Relaxed structures from a DFT study of C on B's site in BN (P63/mmc); at the measured lattice

They can include metastable forms, forms that only their symmetry keeps from distorting, and reference structures, such as a clean host or a free molecule. Many lattices were held, and may come from another functional. Learned potentials proposed many of the starting structures, and made any amorphous part.

A supercell with the defect (47 B, 1 C and 48 N atoms, charge +1), relaxed in r2SCAN:
96
Lattice="7.512 0 6.661 -7.512 0 6.661 0 -8.6741 -6.661" pbc="T T T"
N -1.243 -7.948 -4.994
B 0.008 -7.237 -4.994
B -3.761 -7.948 -1.667
B -1.257 -7.947 -1.667
B 1.247 -7.947 -1.667
B 3.751 -7.948 -1.667
N -2.508 -7.225 -1.667
N -0.004 -7.225 -1.667
N 2.5 -7.225 -1.667
B -2.509 -5.78 -1.667
B -0.005 -5.78 -1.665
B 2.499 -5.78 -1.666
N -1.256 -5.056 -1.67
N 1.248 -5.056 -1.669
B 1.247 -3.611 -1.661
N -0.004 -2.888 -1.669
N -1.24 -7.97 1.666
N 1.255 -7.97 1.666
N -6.254 -7.948 1.667
N -3.755 -7.943 1.667
N 3.77 -7.943 1.666
B -5.009 -7.218 1.667
B -2.498 -7.23 1.667
B 0.009 -7.232 1.666
B 2.516 -7.23 1.666
B 5.026 -7.218 1.666
N -5.018 -5.761 1.667
N -2.503 -5.784 1.666
N 0.008 -5.789 1.667
N 2.518 -5.784 1.666
N 5.033 -5.761 1.666
B -3.753 -5.056 1.667
B -1.246 -5.061 1.666
B 1.263 -5.061 1.667
B 3.77 -5.056 1.667
N -3.772 -3.608 1.666
N -1.25 -3.615 1.667
N 1.266 -3.615 1.667
N 3.787 -3.608 1.667
B -2.501 -2.889 1.666
B 0.009 -2.893 1.667
B 2.518 -2.889 1.667
N -2.497 -1.444 1.666
N 0.008 -1.446 1.667
N 2.512 -1.444 1.668
B -1.241 -0.723 1.667
B 1.258 -0.723 1.668
B -1.257 -7.947 4.995
B 1.247 -7.947 4.995
N -2.508 -7.225 4.994
N -0.004 -7.225 4.994
N 2.5 -7.225 4.994
B -2.509 -5.78 4.994
B -0.005 -5.78 4.993
B 2.499 -5.78 4.993
N -3.76 -5.056 4.995
N -1.256 -5.056 4.998
N 1.248 -5.056 4.997
N 3.752 -5.056 4.993
B -3.761 -3.612 4.995
B -1.257 -3.611 4.99
B 1.247 -3.611 4.989
B 3.751 -3.612 4.993
B 6.255 -3.611 4.999
N -5.012 -2.888 4.993
N -2.508 -2.888 4.998
N -0.004 -2.888 4.997
N 2.5 -2.888 4.996
N 5.004 -2.888 4.991
B -5.013 -1.442 4.996
B -2.509 -1.442 4.994
B -0.005 -1.442 4.989
B 2.499 -1.442 4.992
B 5.003 -1.442 4.995
N -3.76 -0.72 4.995
N -1.256 -0.719 4.997
N 1.248 -0.719 4.997
N 3.752 -0.72 4.994
N 0.007 -5.779 8.328
B -1.224 -5.061 8.327
B 1.24 -5.061 8.327
N -1.18 -3.572 8.327
N 1.195 -3.571 8.327
B -2.493 -2.867 8.327
C 0.008 -2.885 8.327
B 2.51 -2.867 8.327
N 0.007 -1.514 8.327
N -2.5 -1.44 8.328
N 2.515 -1.44 8.326
B -3.763 -0.711 8.328
B -1.261 -0.731 8.327
B 1.278 -0.731 8.326
B 3.779 -0.711 8.327
B -0.005 -1.442 11.66
N -1.256 -0.72 11.653
N 1.248 -0.719 11.653

A supercell with the defect (47 B, 1 C and 48 N atoms, charge +1), relaxed in HSE06:
96
Lattice="7.512 0 6.661 -7.512 0 6.661 0 -8.6741 -6.661" pbc="T T T"
N -1.243 -7.949 -4.995
B 0.009 -7.238 -4.994
B -3.761 -7.946 -1.667
B -1.258 -7.946 -1.666
B 1.247 -7.946 -1.666
B 3.751 -7.946 -1.667
N -2.509 -7.224 -1.666
N -0.005 -7.223 -1.665
N 2.499 -7.223 -1.666
B -2.51 -5.779 -1.666
B -0.005 -5.778 -1.664
B 2.499 -5.778 -1.665
N -1.257 -5.055 -1.669
N 1.247 -5.055 -1.668
B 1.247 -3.61 -1.66
N -0.005 -2.886 -1.668
N -1.239 -7.972 1.666
N 1.255 -7.972 1.665
N -6.253 -7.949 1.667
N -3.755 -7.944 1.667
N 3.771 -7.944 1.665
B -5.009 -7.219 1.667
B -2.498 -7.232 1.667
B 0.009 -7.234 1.666
B 2.516 -7.232 1.665
B 5.026 -7.219 1.666
N -5.018 -5.762 1.667
N -2.502 -5.785 1.667
N 0.008 -5.791 1.666
N 2.519 -5.785 1.665
N 5.034 -5.762 1.665
B -3.753 -5.057 1.667
B -1.245 -5.063 1.666
B 1.263 -5.063 1.666
B 3.771 -5.057 1.666
N -3.772 -3.609 1.667
N -1.25 -3.617 1.667
N 1.266 -3.617 1.666
N 3.788 -3.609 1.666
B -2.501 -2.89 1.667
B 0.009 -2.894 1.667
B 2.519 -2.89 1.666
N -2.496 -1.445 1.667
N 0.008 -1.447 1.667
N 2.512 -1.446 1.667
B -1.241 -0.724 1.666
B 1.258 -0.724 1.667
B -1.258 -7.946 4.995
B 1.247 -7.946 4.994
N -2.509 -7.223 4.995
N -0.005 -7.223 4.994
N 2.499 -7.224 4.994
B -2.51 -5.779 4.994
B -0.005 -5.779 4.992
B 2.499 -5.779 4.993
N -3.761 -5.055 4.995
N -1.256 -5.055 4.997
N 1.247 -5.055 4.996
N 3.751 -5.055 4.994
B -3.761 -3.61 4.995
B -1.258 -3.61 4.989
B 1.247 -3.61 4.988
B 3.751 -3.61 4.994
B 6.254 -3.61 5
N -5.013 -2.887 4.993
N -2.508 -2.887 4.997
N -0.005 -2.887 4.997
N 2.499 -2.887 4.996
N 5.004 -2.887 4.992
B -5.013 -1.441 4.996
B -2.51 -1.441 4.994
B -0.005 -1.44 4.99
B 2.499 -1.441 4.993
B 5.002 -1.441 4.996
N -3.761 -0.718 4.995
N -1.256 -0.718 4.998
N 1.247 -0.718 4.998
N 3.751 -0.718 4.994
N 0.008 -5.78 8.327
B -1.223 -5.061 8.327
B 1.24 -5.061 8.327
N -1.177 -3.571 8.326
N 1.193 -3.571 8.327
B -2.491 -2.868 8.327
C 0.009 -2.887 8.326
B 2.509 -2.868 8.327
N 0.008 -1.519 8.326
N -2.499 -1.441 8.327
N 2.515 -1.441 8.327
B -3.762 -0.712 8.328
B -1.26 -0.734 8.327
B 1.277 -0.734 8.326
B 3.78 -0.712 8.327
B -0.005 -1.44 11.661
N -1.257 -0.718 11.653
N 1.247 -0.718 11.653

A supercell with the defect (47 B, 1 C and 48 N atoms, charge +1), relaxed in PBEsol:
96
Lattice="7.512 0 6.661 -7.512 0 6.661 0 -8.6741 -6.661" pbc="T T T"
N -1.242 -7.948 -4.994
B 0.01 -7.236 -4.993
B -3.762 -7.947 -1.667
B -1.259 -7.947 -1.666
B 1.246 -7.947 -1.666
B 3.749 -7.947 -1.667
N -2.51 -7.225 -1.667
N -0.006 -7.224 -1.666
N 2.498 -7.225 -1.666
B -2.511 -5.78 -1.667
B -0.007 -5.78 -1.664
B 2.498 -5.78 -1.665
N -1.258 -5.056 -1.669
N 1.246 -5.056 -1.667
B 1.246 -3.611 -1.66
N -0.006 -2.887 -1.668
N -1.238 -7.97 1.666
N 1.256 -7.97 1.665
N -6.252 -7.948 1.668
N -3.753 -7.943 1.668
N 3.771 -7.943 1.666
B -5.007 -7.218 1.668
B -2.496 -7.231 1.667
B 0.01 -7.232 1.666
B 2.516 -7.231 1.665
B 5.027 -7.218 1.666
N -5.016 -5.761 1.667
N -2.5 -5.784 1.667
N 0.009 -5.789 1.666
N 2.519 -5.784 1.666
N 5.034 -5.761 1.666
B -3.751 -5.057 1.667
B -1.244 -5.061 1.667
B 1.264 -5.061 1.666
B 3.771 -5.057 1.666
N -3.77 -3.609 1.667
N -1.249 -3.615 1.667
N 1.267 -3.615 1.667
N 3.788 -3.609 1.667
B -2.5 -2.89 1.667
B 0.01 -2.893 1.667
B 2.52 -2.89 1.667
N -2.496 -1.444 1.667
N 0.009 -1.446 1.667
N 2.514 -1.445 1.668
B -1.24 -0.723 1.667
B 1.26 -0.723 1.668
B -1.259 -7.947 4.994
B 1.246 -7.947 4.995
N -2.51 -7.225 4.994
N -0.006 -7.224 4.994
N 2.498 -7.225 4.994
B -2.511 -5.78 4.994
B -0.006 -5.78 4.991
B 2.498 -5.78 4.992
N -3.762 -5.056 4.995
N -1.257 -5.056 4.997
N 1.246 -5.056 4.995
N 3.75 -5.056 4.992
B -3.763 -3.611 4.995
B -1.259 -3.611 4.989
B 1.246 -3.611 4.987
B 3.75 -3.611 4.992
B 6.253 -3.611 5
N -5.014 -2.888 4.994
N -2.51 -2.888 4.997
N -0.006 -2.888 4.995
N 2.498 -2.888 4.994
N 5.002 -2.888 4.991
B -5.014 -1.442 4.997
B -2.511 -1.442 4.994
B -0.006 -1.442 4.988
B 2.498 -1.442 4.991
B 5.001 -1.442 4.995
N -3.762 -0.719 4.995
N -1.257 -0.719 4.997
N 1.246 -0.719 4.996
N 3.75 -0.719 4.993
N 0.009 -5.778 8.328
B -1.223 -5.058 8.327
B 1.242 -5.058 8.328
N -1.179 -3.572 8.327
N 1.197 -3.572 8.327
B -2.49 -2.87 8.327
C 0.01 -2.886 8.327
B 2.51 -2.869 8.327
N 0.009 -1.515 8.326
N -2.498 -1.441 8.327
N 2.516 -1.441 8.327
B -3.76 -0.712 8.329
B -1.256 -0.733 8.327
B 1.276 -0.732 8.326
B 3.78 -0.711 8.327
B -0.007 -1.441 11.661
N -1.258 -0.719 11.653
N 1.246 -0.719 11.654

A supercell with the defect (47 B, 1 C and 48 N atoms, charge +1), relaxed in RPBE:
96
Lattice="7.512 0 6.661 -7.512 0 6.661 0 -8.6741 -6.661" pbc="T T T"
N -1.243 -7.949 -4.995
B 0.009 -7.237 -4.994
B -3.762 -7.946 -1.667
B -1.258 -7.946 -1.666
B 1.246 -7.946 -1.666
B 3.75 -7.946 -1.667
N -2.509 -7.224 -1.666
N -0.005 -7.224 -1.665
N 2.499 -7.224 -1.666
B -2.51 -5.779 -1.666
B -0.006 -5.779 -1.664
B 2.498 -5.779 -1.665
N -1.257 -5.055 -1.668
N 1.247 -5.055 -1.667
B 1.246 -3.61 -1.659
N -0.005 -2.887 -1.666
N -1.238 -7.97 1.666
N 1.255 -7.97 1.665
N -6.253 -7.949 1.667
N -3.754 -7.944 1.667
N 3.771 -7.944 1.665
B -5.008 -7.219 1.667
B -2.497 -7.232 1.667
B 0.01 -7.233 1.666
B 2.516 -7.232 1.665
B 5.026 -7.219 1.666
N -5.016 -5.762 1.666
N -2.501 -5.785 1.666
N 0.009 -5.79 1.666
N 2.518 -5.785 1.665
N 5.033 -5.762 1.666
B -3.751 -5.058 1.667
B -1.244 -5.062 1.666
B 1.264 -5.062 1.666
B 3.77 -5.058 1.666
N -3.77 -3.61 1.666
N -1.249 -3.616 1.666
N 1.266 -3.616 1.666
N 3.787 -3.61 1.666
B -2.5 -2.89 1.666
B 0.01 -2.894 1.667
B 2.519 -2.89 1.666
N -2.496 -1.445 1.666
N 0.009 -1.447 1.667
N 2.513 -1.445 1.667
B -1.24 -0.724 1.666
B 1.259 -0.724 1.667
B -1.258 -7.946 4.995
B 1.246 -7.946 4.995
N -2.509 -7.224 4.995
N -0.005 -7.224 4.994
N 2.499 -7.224 4.994
B -2.51 -5.779 4.995
B -0.006 -5.779 4.992
B 2.499 -5.779 4.993
N -3.761 -5.055 4.995
N -1.257 -5.055 4.997
N 1.247 -5.055 4.996
N 3.751 -5.055 4.993
B -3.762 -3.61 4.995
B -1.258 -3.61 4.989
B 1.247 -3.61 4.988
B 3.75 -3.61 4.993
B 6.254 -3.61 5.001
N -5.013 -2.887 4.994
N -2.509 -2.887 4.998
N -0.005 -2.887 4.995
N 2.499 -2.887 4.996
N 5.003 -2.887 4.992
B -5.014 -1.441 4.997
B -2.51 -1.441 4.994
B -0.006 -1.441 4.989
B 2.499 -1.441 4.992
B 5.002 -1.441 4.996
N -3.761 -0.718 4.995
N -1.257 -0.718 4.998
N 1.247 -0.718 4.997
N 3.751 -0.718 4.994
N 0.008 -5.78 8.327
B -1.224 -5.061 8.327
B 1.242 -5.061 8.327
N -1.182 -3.574 8.326
N 1.198 -3.574 8.326
B -2.492 -2.87 8.327
C 0.009 -2.887 8.326
B 2.511 -2.87 8.326
N 0.008 -1.513 8.325
N -2.499 -1.441 8.327
N 2.515 -1.441 8.326
B -3.761 -0.713 8.328
B -1.258 -0.733 8.326
B 1.277 -0.732 8.325
B 3.779 -0.712 8.326
B -0.006 -1.441 11.662
N -1.257 -0.718 11.654
N 1.247 -0.718 11.654
